Relaxed structures from a DFT study of these cases:
- the reaction MoCl5 → MoCl4* + Cl* at a full inhibitor layer of aniline (bound by aniline + OH* → C6H6N* + H2O; 4.2 per nm²), less one molecule per cell, on amorphous HfO2 with 6.7 OH per nm²
- MoCl5 adsorbed on a full inhibitor layer of aniline (bound by aniline + OH* → C6H6N* + H2O; 4.2 per nm²), less one molecule per cell, on amorphous HfO2 with 6.7 OH per nm²
- the reaction O-H* + MoCl5 → O-MoCl4* + HCl at a full inhibitor layer of aniline (bound by aniline + OH* → C6H6N* + H2O; 4.2 per nm²) on amorphous HfO2 with 6.7 OH per nm²
- the reaction O-H* + MoCl5 → O-MoCl4* + HCl at a full inhibitor layer of aniline (bound by aniline + OH* → C6H6N* + H2O; 4.2 per nm²), less one molecule per cell, on amorphous HfO2 with 6.7 OH per nm²
- the reaction [C6H6N]* + MoCl5 → Cl* + [C6H6N]MoCl4 at a full inhibitor layer of aniline (bound by aniline + OH* → C6H6N* + H2O; 4.2 per nm²), less one molecule per cell, on amorphous HfO2 with 6.7 OH per nm²
- the reaction [C6H6N]* + MoCl5 → Cl* + [C6H6N]MoCl4 at a full inhibitor layer of aniline (bound by aniline + OH* → C6H6N* + H2O; 4.2 per nm²) on amorphous HfO2 with 6.7 OH per nm²
- MoCl5 adsorbed on a full inhibitor layer of aniline (bound by aniline + OH* → C6H6N* + H2O; 4.2 per nm²) on amorphous HfO2 with 6.7 OH per nm²
- the reaction MoCl5 → MoCl4* + Cl* at a full inhibitor layer of aniline (bound by aniline + OH* → C6H6N* + H2O; 4.2 per nm²) on amorphous HfO2 with 6.7 OH per nm²

They can include metastable forms and reference structures, such as a clean host or a free molecule. Learned potentials proposed many of the starting structures, and made any amorphous part.

A slab (C30H39Hf28N5O58), relaxed in r2SCAN+rVV10 with the first 49 atoms held:
160
Lattice="11.0452 0 0 -0.3012 10.8186 0 0 0 32.5" pbc="T T F"
H 3.936 6.808 6
O 4.147 7.473 6.655
H 0.503 1.544 7.021
H 2.618 3.776 7.005
O 1.034 0.885 7.479
O 1.971 3.436 7.627
H 6.892 8.544 7.691
O 1.544 9.102 7.869
O 9.528 8.735 8.066
Hf 3.057 7.979 8.209
H 4.377 10.627 8.22
O 2.018 6.307 8.3
O 4.565 9.685 8.312
O 6.901 8.257 8.61
Hf -0.088 9.996 8.559
O 10.165 4.413 8.75
Hf 2.333 1.742 8.914
O 4.261 1.958 8.916
Hf 1.026 4.792 8.981
H 6.879 6.044 8.958
O 9.872 0.572 9.287
O 6.962 5.309 9.578
O 7.571 2.533 9.751
Hf 8.725 8.243 9.782
O 1.72 0.124 9.932
Hf 5.617 9.168 10.042
O 1.548 3.061 10.13
Hf 8.717 4.309 10.109
O 3.958 7.954 10.117
Hf 5.618 2.347 10.356
O 9.403 6.454 10.389
O 10.53 9.066 10.431
O 5.564 0.263 10.567
Hf 8.797 1.012 10.78
O 7.66 9.826 10.836
O 0.983 5.385 10.872
O 5.046 4.194 10.951
O 6.887 7.56 10.973
O 9.74 2.813 11.216
Hf 6.206 5.764 11.69
O 1.466 8.172 11.661
Hf 0.733 10.249 11.7
Hf -0.152 6.857 11.828
Hf 0.517 3.438 11.92
O 7.726 4.499 11.956
O 4.279 2.079 12.061
O 6.846 1.814 12.203
Hf 3.387 7.977 12.179
O 5.192 9.052 12.168
O 9.961 0.187 12.263
O 1.001 1.493 12.348
O 4.178 6.126 12.35
Hf 5.151 0.293 12.648
O 10.276 5.036 12.581
O 2.79 10.182 12.552
Hf 4.046 3.956 12.814
O 9.397 8.109 12.789
Hf 7.377 8.697 12.755
O 2.074 4.036 13.156
O 6.746 6.892 13.475
O 6.695 10.462 13.511
Hf 7.475 3.153 13.568
O 5.806 4.34 13.612
O 0.433 9.918 13.723
O 0.368 6.871 13.909
Hf 10.773 1.071 13.985
O -0.055 3.152 14.187
O 8.847 1.754 14.302
O 2.994 8.1 14.265
O 4.449 0.032 14.565
Hf 10.229 5.146 14.561
Hf 10.142 8.615 14.748
O 3.87 2.83 14.813
O 8.284 4.698 14.824
Hf 2.219 10.073 14.78
O 6.487 1.905 14.947
O 7.932 8.754 14.871
H 5.696 4.963 15.004
O 1.575 1.233 15.08
Hf 1.871 3.343 15.099
Hf 7.898 0.154 15.174
O 3.224 5.261 15.211
Hf 7.471 6.662 15.373
Hf 1.883 6.805 15.379
O 9.617 10.542 15.378
O 9.482 6.825 15.598
O 0.752 5.015 15.785
O 0.94 8.638 15.841
Hf 4.85 1.488 15.912
O 5.815 5.389 15.926
H 7.548 3.391 16.632
O 6.516 0.156 16.715
N 3.097 10.683 16.866
Hf 4.155 4.848 17.007
O 2.55 3.453 17.15
H 3.857 10.041 17.106
H 0.822 0.522 17.227
N 6.867 7.471 17.224
N 2.738 6.676 17.436
H 5.932 7.198 17.509
H 3.492 7.362 17.526
H 9.404 8.267 17.505
H 6.287 10.421 17.514
N 5.136 2.865 17.687
C 7.562 3.258 17.704
H 2.191 2.888 17.848
H 9.661 3.658 17.855
H 0.44 5.429 17.989
C 2.791 0.308 18.061
C 1.444 0.692 18.096
C 7.342 8.409 18.11
C 8.693 8.795 18.131
H 4.446 2.576 18.383
C 6.375 2.971 18.383
C 8.752 3.42 18.403
C 1.863 6.944 18.526
N 5.068 5.615 18.744
H 6.076 5.74 18.71
C 0.684 6.212 18.696
C 9.15 9.751 19.021
H 10.206 9.988 19.025
H 5.45 8.68 19.112
C 6.483 9.017 19.056
H 4.593 0.166 19.234
C 3.549 0.471 19.234
C 0.906 1.285 19.235
H 10.907 1.578 19.228
H 3.079 8.525 19.32
C 2.162 7.956 19.438
H 2.809 4.52 19.63
C 6.417 2.839 19.774
C 8.785 3.299 19.789
C -0.163 6.494 19.76
H 9.961 5.931 19.865
C 6.954 9.977 19.945
C 8.288 10.368 19.924
C 4.629 5.605 20.058
H 5.496 2.657 20.318
H 9.712 3.446 20.332
C 3 1.042 20.374
C 1.677 1.476 20.377
C 3.413 4.992 20.402
C 7.608 3.006 20.467
C 1.317 8.228 20.503
H 8.953 0.303 20.61
C 0.146 7.497 20.672
H 6.271 10.419 20.663
H 6.336 6.643 20.855
C 5.384 6.179 21.095
H 1.576 9.018 21.198
H 3.612 1.164 21.261
H 1.253 1.939 21.259
H 7.608 2.922 21.548
H 10.52 7.718 21.492
C 2.947 5 21.707
H 1.989 4.543 21.93
C 4.921 6.167 22.402
C 3.695 5.589 22.72
H 5.524 6.621 23.181
H 3.333 5.594 23.741

A slab (C30Cl5H39Hf28MoN5O58, net moment 1 μB), relaxed in r2SCAN+rVV10 with the first 49 atoms held:
166
Lattice="11.0452 0 0 -0.3012 10.8186 0 0 0 32.5" pbc="T T F"
H 3.936 6.808 6
O 4.147 7.473 6.655
H 0.503 1.544 7.021
H 2.618 3.776 7.005
O 1.034 0.885 7.479
O 1.971 3.436 7.627
H 6.892 8.544 7.691
O 1.544 9.102 7.869
O 9.528 8.735 8.066
Hf 3.057 7.979 8.209
H 4.377 10.627 8.22
O 2.018 6.307 8.3
O 4.565 9.685 8.312
O 6.901 8.257 8.61
Hf -0.088 9.996 8.559
O 10.165 4.413 8.75
Hf 2.333 1.742 8.914
O 4.261 1.958 8.916
Hf 1.026 4.792 8.981
H 6.879 6.044 8.958
O 9.872 0.572 9.287
O 6.962 5.309 9.578
O 7.571 2.533 9.751
Hf 8.725 8.243 9.782
O 1.72 0.124 9.932
Hf 5.617 9.168 10.042
O 1.548 3.061 10.13
Hf 8.717 4.309 10.109
O 3.958 7.954 10.117
Hf 5.618 2.347 10.356
O 9.403 6.454 10.389
O 10.53 9.066 10.431
O 5.564 0.263 10.567
Hf 8.797 1.012 10.78
O 7.66 9.826 10.836
O 0.983 5.385 10.872
O 5.046 4.194 10.951
O 6.887 7.56 10.973
O 9.74 2.813 11.216
Hf 6.206 5.764 11.69
O 1.466 8.172 11.661
Hf 0.733 10.249 11.7
Hf -0.152 6.857 11.828
Hf 0.517 3.438 11.92
O 7.726 4.499 11.956
O 4.279 2.079 12.061
O 6.846 1.814 12.203
Hf 3.387 7.977 12.179
O 5.192 9.052 12.168
O 9.947 0.17 12.265
O 0.977 1.466 12.295
O 4.162 6.103 12.323
O 10.281 5.044 12.583
O 2.819 10.151 12.57
Hf 5.16 0.304 12.653
Hf 4.011 4.014 12.696
O 9.385 8.081 12.781
Hf 7.362 8.677 12.773
O 2.113 3.824 13.225
O 6.707 6.858 13.479
O 6.666 10.446 13.544
Hf 7.415 3.125 13.643
O 5.671 4.192 13.682
O 0.447 9.872 13.694
O 0.395 6.847 13.902
Hf 10.791 1.061 13.962
O -0.073 3.147 14.114
O 3.064 8.044 14.245
O 8.838 1.739 14.265
O 4.387 0.304 14.533
Hf 10.215 5.121 14.571
Hf 10.18 8.566 14.725
Hf 2.251 10.101 14.736
O 8.242 4.702 14.806
O 1.679 1.154 14.917
O 7.912 8.718 14.866
O 6.504 1.903 15.11
H 5.58 4.993 15.126
Hf 7.95 0.147 15.162
Hf 1.802 3.317 15.212
O 3.183 5.095 15.225
O 9.639 10.506 15.309
Hf 7.452 6.635 15.407
Hf 1.951 6.796 15.384
O 9.471 6.805 15.582
O 0.759 5.048 15.79
O 0.968 8.596 15.807
O 3.68 2.804 15.925
O 5.755 5.402 16.019
Hf 4.972 1.293 16.216
H 4.245 9.57 16.443
N 3.495 10.203 16.738
O 6.724 0.106 16.829
H 9.017 9.123 16.918
Cl 0.171 2.347 17
Hf 4.031 4.614 17.083
N 2.993 6.692 17.376
H 3.812 7.303 17.421
N 7.023 7.39 17.352
H 0.291 6.689 17.584
H 6.61 10.433 17.64
H 6.245 6.92 17.803
C 8.711 9.054 17.946
O 2.333 4.057 18.085
C 3.416 10.121 18.15
H 7.504 2.307 18.184
N 4.845 2.419 18.165
H 1.71 0.056 18.288
H 6.379 5.065 18.335
C 7.682 8.165 18.292
H 5.369 9.244 18.371
H 3.872 2.344 18.473
Cl 9.589 4.647 18.518
C 0.82 6.927 18.5
C 2.218 6.961 18.545
H 10.118 10.54 18.548
N 5.436 5.11 18.726
C 2.289 10.566 18.843
C 4.527 9.688 18.89
C 9.342 9.86 18.879
Mo 0.681 3.84 18.961
C 7.044 2.16 19.156
C 5.651 2.231 19.284
H 10.037 7.295 19.543
C 0.07 7.315 19.609
C 7.332 8.123 19.656
C 2.83 7.27 19.756
H 3.908 7.261 19.815
Cl 0.282 1.866 20.045
H 6.529 7.469 19.972
H 8.902 1.871 20.149
C 5.517 5.058 20.073
H 7.678 5.154 20.149
C 8.991 9.788 20.222
C 2.305 10.596 20.232
C 7.83 1.919 20.265
C 4.555 9.792 20.27
H 3.388 4.865 20.38
C 5.089 2.138 20.568
C 7.986 8.904 20.597
H 4.014 2.208 20.681
C 6.771 5.124 20.74
H 1.723 0.079 20.772
C 0.692 7.683 20.786
H 5.45 9.508 20.808
C 4.344 4.975 20.87
C 2.077 7.617 20.864
C 3.441 10.253 20.949
H 9.49 10.406 20.957
Cl 0.983 4.644 21.145
C 7.259 1.767 21.53
H 0.102 7.97 21.648
H 7.693 8.827 21.639
C 5.887 1.895 21.677
H 2.581 7.834 21.798
H 3.446 10.341 22.028
C 6.831 5.16 22.112
C 4.419 5.041 22.246
H 1.678 2.95 22.346
H 7.891 1.58 22.39
H 7.797 5.209 22.6
H 5.421 1.815 22.653
H 3.508 4.986 22.829
C 5.656 5.137 22.878
Cl 2.225 2.119 23.195
H 5.714 5.172 23.959

A slab (C30Cl4H38Hf28MoN5O58, net moment 1 μB), relaxed in r2SCAN+rVV10 with the first 49 atoms held:
164
Lattice="11.0452 0 0 -0.3012 10.8186 0 0 0 32.5" pbc="T T F"
H 3.936 6.808 6
O 4.147 7.473 6.655
H 0.503 1.544 7.021
H 2.618 3.776 7.005
O 1.034 0.885 7.479
O 1.971 3.436 7.627
H 6.892 8.544 7.691
O 1.544 9.102 7.869
O 9.528 8.735 8.066
Hf 3.057 7.979 8.209
H 4.377 10.627 8.22
O 2.018 6.307 8.3
O 4.565 9.685 8.312
O 6.901 8.257 8.61
Hf -0.088 9.996 8.559
O 10.165 4.413 8.75
Hf 2.333 1.742 8.914
O 4.261 1.958 8.916
Hf 1.026 4.792 8.981
H 6.879 6.044 8.958
O 9.872 0.572 9.287
O 6.962 5.309 9.578
O 7.571 2.533 9.751
Hf 8.725 8.243 9.782
O 1.72 0.124 9.932
Hf 5.617 9.168 10.042
O 1.548 3.061 10.13
Hf 8.717 4.309 10.109
O 3.958 7.954 10.117
Hf 5.618 2.347 10.356
O 9.403 6.454 10.389
O 10.53 9.066 10.431
O 5.564 0.263 10.567
Hf 8.797 1.012 10.78
O 7.66 9.826 10.836
O 0.983 5.385 10.872
O 5.046 4.194 10.951
O 6.887 7.56 10.973
O 9.74 2.813 11.216
Hf 6.206 5.764 11.69
O 1.466 8.172 11.661
Hf 0.733 10.249 11.7
Hf -0.152 6.857 11.828
Hf 0.517 3.438 11.92
O 7.726 4.499 11.956
O 4.279 2.079 12.061
O 6.846 1.814 12.203
Hf 3.387 7.977 12.179
O 5.192 9.052 12.168
O 9.947 0.171 12.266
O 0.976 1.466 12.295
O 4.162 6.104 12.323
O 10.281 5.044 12.584
O 2.818 10.151 12.57
Hf 5.16 0.304 12.653
Hf 4.01 4.015 12.697
O 9.385 8.081 12.781
Hf 7.363 8.678 12.772
O 2.113 3.824 13.226
O 6.707 6.858 13.479
O 6.666 10.447 13.542
Hf 7.416 3.126 13.642
O 5.671 4.192 13.681
O 0.447 9.871 13.694
O 0.394 6.848 13.902
Hf 10.792 1.061 13.964
O -0.073 3.147 14.115
O 3.064 8.043 14.244
O 8.838 1.739 14.264
O 4.39 0.296 14.535
Hf 10.216 5.121 14.572
Hf 10.18 8.566 14.725
Hf 2.25 10.099 14.736
O 8.242 4.703 14.805
O 1.682 1.152 14.913
O 7.911 8.719 14.866
O 6.505 1.904 15.109
H 5.582 4.995 15.123
Hf 7.95 0.148 15.16
Hf 1.8 3.315 15.216
O 3.184 5.096 15.224
O 9.639 10.505 15.31
Hf 7.452 6.635 15.405
Hf 1.952 6.795 15.383
O 9.471 6.805 15.583
O 0.76 5.05 15.788
O 0.969 8.596 15.806
O 3.684 2.806 15.921
O 5.757 5.406 16.016
Hf 4.972 1.294 16.211
H 4.247 9.574 16.448
N 3.495 10.203 16.743
O 6.723 0.104 16.826
H 9.008 9.124 16.921
Cl 0.184 2.345 17.003
Hf 4.031 4.616 17.08
N 2.994 6.693 17.375
H 3.811 7.309 17.42
N 7.019 7.389 17.353
H 0.292 6.686 17.581
H 6.613 10.433 17.637
H 6.239 6.918 17.801
C 8.705 9.052 17.949
O 2.345 4.058 18.086
H 7.502 2.318 18.166
N 4.846 2.407 18.167
C 3.412 10.117 18.153
H 1.702 0.044 18.29
H 6.388 5.064 18.33
C 7.677 8.161 18.295
H 5.37 9.25 18.378
H 3.873 2.342 18.479
Cl 9.594 4.629 18.53
C 0.82 6.925 18.497
C 2.218 6.956 18.544
H 10.106 10.544 18.552
N 5.445 5.101 18.72
C 2.28 10.553 18.845
C 4.523 9.686 18.896
C 9.334 9.859 18.883
Mo 0.7 3.85 18.987
C 7.051 2.159 19.14
C 5.657 2.218 19.279
H 10.036 7.29 19.539
C 0.069 7.309 19.607
C 7.328 8.116 19.659
H 3.907 7.247 19.817
C 2.829 7.257 19.758
H 6.527 7.459 19.974
Cl 0.281 1.861 20.055
H 8.92 1.88 20.115
C 5.522 5.046 20.067
C 7.848 1.917 20.24
H 7.683 5.157 20.154
C 8.983 9.785 20.225
C 2.291 10.573 20.233
C 4.546 9.783 20.276
H 3.392 4.832 20.365
C 5.107 2.114 20.567
C 7.982 8.897 20.6
H 4.031 2.18 20.683
C 6.772 5.119 20.74
H 1.699 0.043 20.765
C 0.69 7.669 20.786
H 5.44 9.499 20.815
C 4.346 4.949 20.857
C 2.074 7.598 20.867
C 3.426 10.231 20.953
H 9.48 10.406 20.959
Cl 1.004 4.631 21.144
C 7.288 1.75 21.508
H 0.099 7.95 21.65
H 7.689 8.817 21.642
C 5.916 1.868 21.666
H 2.578 7.806 21.803
H 3.427 10.299 22.035
C 6.825 5.15 22.112
C 4.413 5.007 22.235
H 7.928 1.563 22.361
H 5.466 1.774 22.648
H 7.789 5.206 22.605
H 3.496 4.944 22.807
C 5.647 5.113 22.872
H 5.7 5.147 23.953

A slab (C30H39Hf28N5O58), relaxed in r2SCAN+rVV10 with the first 49 atoms held:
160
Lattice="11.0452 0 0 -0.3012 10.8186 0 0 0 32.5" pbc="T T F"
H 3.936 6.808 6
O 4.147 7.473 6.655
H 0.503 1.544 7.021
H 2.618 3.776 7.005
O 1.034 0.885 7.479
O 1.971 3.436 7.627
H 6.892 8.544 7.691
O 1.544 9.102 7.869
O 9.528 8.735 8.066
Hf 3.057 7.979 8.209
H 4.377 10.627 8.22
O 2.018 6.307 8.3
O 4.565 9.685 8.312
O 6.901 8.257 8.61
Hf -0.088 9.996 8.559
O 10.165 4.413 8.75
Hf 2.333 1.742 8.914
O 4.261 1.958 8.916
Hf 1.026 4.792 8.981
H 6.879 6.044 8.958
O 9.872 0.572 9.287
O 6.962 5.309 9.578
O 7.571 2.533 9.751
Hf 8.725 8.243 9.782
O 1.72 0.124 9.932
Hf 5.617 9.168 10.042
O 1.548 3.061 10.13
Hf 8.717 4.309 10.109
O 3.958 7.954 10.117
Hf 5.618 2.347 10.356
O 9.403 6.454 10.389
O 10.53 9.066 10.431
O 5.564 0.263 10.567
Hf 8.797 1.012 10.78
O 7.66 9.826 10.836
O 0.983 5.385 10.872
O 5.046 4.194 10.951
O 6.887 7.56 10.973
O 9.74 2.813 11.216
Hf 6.206 5.764 11.69
O 1.466 8.172 11.661
Hf 0.733 10.249 11.7
Hf -0.152 6.857 11.828
Hf 0.517 3.438 11.92
O 7.726 4.499 11.956
O 4.279 2.079 12.061
O 6.846 1.814 12.203
Hf 3.387 7.977 12.179
O 5.192 9.052 12.168
O 9.963 0.187 12.261
O 1.003 1.493 12.349
O 4.178 6.126 12.349
Hf 5.151 0.293 12.648
O 10.275 5.036 12.58
O 2.791 10.182 12.553
Hf 4.046 3.956 12.814
O 9.397 8.109 12.788
Hf 7.377 8.697 12.756
O 2.074 4.037 13.155
O 6.745 6.891 13.474
O 6.695 10.462 13.511
Hf 7.475 3.153 13.57
O 5.805 4.339 13.612
O 0.435 9.919 13.723
O 0.367 6.872 13.908
Hf 10.773 1.071 13.985
O -0.056 3.152 14.184
O 8.848 1.752 14.3
O 2.995 8.101 14.265
O 4.449 0.034 14.565
Hf 10.229 5.146 14.56
Hf 10.142 8.614 14.747
O 3.87 2.828 14.816
O 8.283 4.696 14.825
Hf 2.22 10.071 14.78
O 7.933 8.754 14.869
O 6.49 1.906 14.951
H 5.689 4.966 15.008
O 1.573 1.234 15.084
Hf 1.871 3.341 15.098
Hf 7.899 0.153 15.175
O 3.227 5.261 15.213
Hf 7.469 6.66 15.372
Hf 1.884 6.803 15.38
O 9.617 10.541 15.377
O 9.48 6.824 15.597
O 0.753 5.017 15.78
O 0.941 8.637 15.841
Hf 4.853 1.487 15.915
O 5.81 5.39 15.929
H 7.524 3.43 16.642
O 6.52 0.154 16.718
N 3.105 10.682 16.866
Hf 4.147 4.844 17.012
H 3.864 10.036 17.093
H 0.845 0.568 17.242
O 2.534 3.458 17.151
N 6.87 7.475 17.221
N 2.73 6.671 17.436
H 5.931 7.212 17.501
H 3.488 7.351 17.533
H 9.408 8.275 17.489
H 6.294 10.423 17.518
N 5.121 2.861 17.698
C 7.545 3.275 17.71
H 2.22 2.84 17.827
H 9.64 3.69 17.859
H 0.417 5.441 17.972
C 2.809 0.291 18.071
C 1.469 0.697 18.117
C 7.351 8.405 18.112
C 8.701 8.795 18.125
H 4.435 2.562 18.394
C 6.364 2.963 18.389
C 8.737 3.432 18.406
C 1.856 6.934 18.529
N 5.075 5.63 18.735
H 6.08 5.771 18.694
C 0.669 6.213 18.688
C 9.164 9.744 19.021
H 10.219 9.983 19.017
H 5.469 8.657 19.136
C 6.499 9 19.072
H 4.612 0.095 19.235
C 3.571 0.41 19.247
C 0.938 1.258 19.278
H 10.944 1.568 19.28
H 3.091 8.488 19.345
C 2.167 7.929 19.455
H 2.779 4.559 19.573
C 6.415 2.796 19.776
C 8.779 3.282 19.788
H 9.94 5.94 19.85
C -0.177 6.493 19.754
C 8.308 10.349 19.936
C 6.975 9.954 19.965
C 4.659 5.518 20.051
H 5.5 2.59 20.322
H 9.707 3.426 20.33
C 3.029 0.949 20.405
C 1.71 1.393 20.426
C 3.429 4.918 20.367
C 7.609 2.959 20.465
C 1.323 8.198 20.521
H 8.977 0.279 20.626
C 0.143 7.48 20.679
H 6.297 10.387 20.693
H 6.417 6.423 20.896
C 5.456 5.968 21.117
H 1.59 8.977 21.226
H 3.644 1.035 21.294
H 1.291 1.828 21.324
H 7.616 2.851 21.544
H 10.517 7.7 21.499
C 3.003 4.802 21.681
H 2.037 4.354 21.885
C 5.031 5.835 22.429
C 3.799 5.257 22.726
H 5.668 6.19 23.23
H 3.466 5.165 23.752

A slab (C30Cl5H39Hf28MoN5O58, net moment 1 μB), relaxed in r2SCAN+rVV10 with the first 49 atoms held:
166
Lattice="11.0452 0 0 -0.3012 10.8186 0 0 0 32.5" pbc="T T F"
H 3.936 6.808 6
O 4.147 7.473 6.655
H 0.503 1.544 7.021
H 2.618 3.776 7.005
O 1.034 0.885 7.479
O 1.971 3.436 7.627
H 6.892 8.544 7.691
O 1.544 9.102 7.869
O 9.528 8.735 8.066
Hf 3.057 7.979 8.209
H 4.377 10.627 8.22
O 2.018 6.307 8.3
O 4.565 9.685 8.312
O 6.901 8.257 8.61
Hf -0.088 9.996 8.559
O 10.165 4.413 8.75
Hf 2.333 1.742 8.914
O 4.261 1.958 8.916
Hf 1.026 4.792 8.981
H 6.879 6.044 8.958
O 9.872 0.572 9.287
O 6.962 5.309 9.578
O 7.571 2.533 9.751
Hf 8.725 8.243 9.782
O 1.72 0.124 9.932
Hf 5.617 9.168 10.042
O 1.548 3.061 10.13
Hf 8.717 4.309 10.109
O 3.958 7.954 10.117
Hf 5.618 2.347 10.356
O 9.403 6.454 10.389
O 10.53 9.066 10.431
O 5.564 0.263 10.567
Hf 8.797 1.012 10.78
O 7.66 9.826 10.836
O 0.983 5.385 10.872
O 5.046 4.194 10.951
O 6.887 7.56 10.973
O 9.74 2.813 11.216
Hf 6.206 5.764 11.69
O 1.466 8.172 11.661
Hf 0.733 10.249 11.7
Hf -0.152 6.857 11.828
Hf 0.517 3.438 11.92
O 7.726 4.499 11.956
O 4.279 2.079 12.061
O 6.846 1.814 12.203
Hf 3.387 7.977 12.179
O 5.192 9.052 12.168
O 9.97 0.188 12.256
O 1.007 1.496 12.348
O 4.174 6.125 12.352
Hf 5.159 0.295 12.648
O 10.274 5.034 12.579
O 2.79 10.183 12.56
Hf 4.046 3.952 12.812
O 9.394 8.113 12.794
Hf 7.371 8.686 12.763
O 2.074 4.047 13.16
O 6.741 6.886 13.476
O 6.7 10.458 13.513
Hf 7.474 3.156 13.571
O 5.801 4.338 13.619
O 0.435 9.917 13.723
O 0.373 6.869 13.897
Hf 10.772 1.07 13.979
O -0.051 3.149 14.187
O 8.848 1.754 14.293
O 3.003 8.099 14.264
O 4.457 0.04 14.565
Hf 10.232 5.141 14.559
O 3.864 2.813 14.797
O 8.283 4.695 14.828
Hf 10.137 8.617 14.751
Hf 2.226 10.083 14.772
O 7.919 8.743 14.891
O 6.495 1.908 14.954
H 5.672 4.981 15.023
O 1.576 1.23 15.075
Hf 1.874 3.339 15.097
Hf 7.897 0.157 15.177
O 3.225 5.24 15.238
Hf 7.481 6.652 15.392
Hf 1.878 6.814 15.362
O 9.613 10.542 15.369
O 9.496 6.818 15.576
O 0.757 5.021 15.782
O 0.942 8.633 15.836
Hf 4.856 1.501 15.915
O 5.793 5.409 15.942
O 6.519 0.151 16.721
H 7.539 3.57 16.667
N 3.104 10.698 16.86
Hf 4.127 4.897 17.021
O 2.563 3.479 17.146
H 3.867 10.062 17.105
H 0.848 0.602 17.192
N 7.009 7.348 17.309
N 2.777 6.737 17.392
H 3.471 7.487 17.455
H 9.554 8.126 17.489
H 6.319 10.426 17.524
N 5.137 2.917 17.677
C 7.559 3.336 17.721
H 6.192 6.942 17.754
H 2.224 2.933 17.87
H 9.649 3.764 17.909
C 2.8 0.339 18.048
C 1.463 0.755 18.068
H 0.726 5.17 18.108
C 7.511 8.345 18.119
C 8.863 8.716 18.08
H 4.449 2.608 18.368
C 6.382 2.968 18.373
C 8.748 3.449 18.431
C 1.916 6.911 18.513
C 0.871 6.018 18.765
C 9.352 9.729 18.889
H 10.411 9.947 18.857
C 6.677 9.031 19.03
H 5.642 8.712 19.128
C 3.545 0.474 19.232
C 0.924 1.356 19.201
H 10.932 1.669 19.18
Cl 4.864 5.654 19.226
H 2.891 8.702 19.169
H 4.578 0.134 19.252
C 2.08 8.007 19.358
C 6.433 2.685 19.74
C 8.789 3.182 19.796
C 0.005 6.245 19.829
C 7.175 10.058 19.825
C 8.515 10.423 19.754
H 10.221 5.565 19.989
H 5.521 2.412 20.263
H 9.716 3.276 20.35
H 9.2 0.395 20.385
C 2.992 1.047 20.37
C 1.682 1.519 20.355
C 7.624 2.787 20.442
C 1.218 8.225 20.422
H 6.515 10.582 20.508
C 0.17 7.344 20.663
H 1.36 9.097 21.051
H 1.251 1.983 21.233
H 3.594 1.121 21.269
H 7.639 2.542 21.498
H 10.519 7.527 21.473
Cl 4.331 9.037 21.651
H 6.472 4.418 22.681
H 4.859 2.562 22.764
C 5.418 4.616 22.838
C 4.509 3.582 22.866
H 6.862 6.57 22.875
C 3.152 3.852 23.05
C 4.992 5.946 23.028
N 5.931 6.943 23.048
Cl 8.141 8.79 23.018
H 2.44 3.037 23.077
C 2.716 5.164 23.216
C 3.621 6.208 23.222
Cl 6.307 0.465 23.313
Mo 5.89 8.908 23.271
H 1.662 5.374 23.351
H 3.279 7.221 23.375
Cl 5.048 8.774 25.337
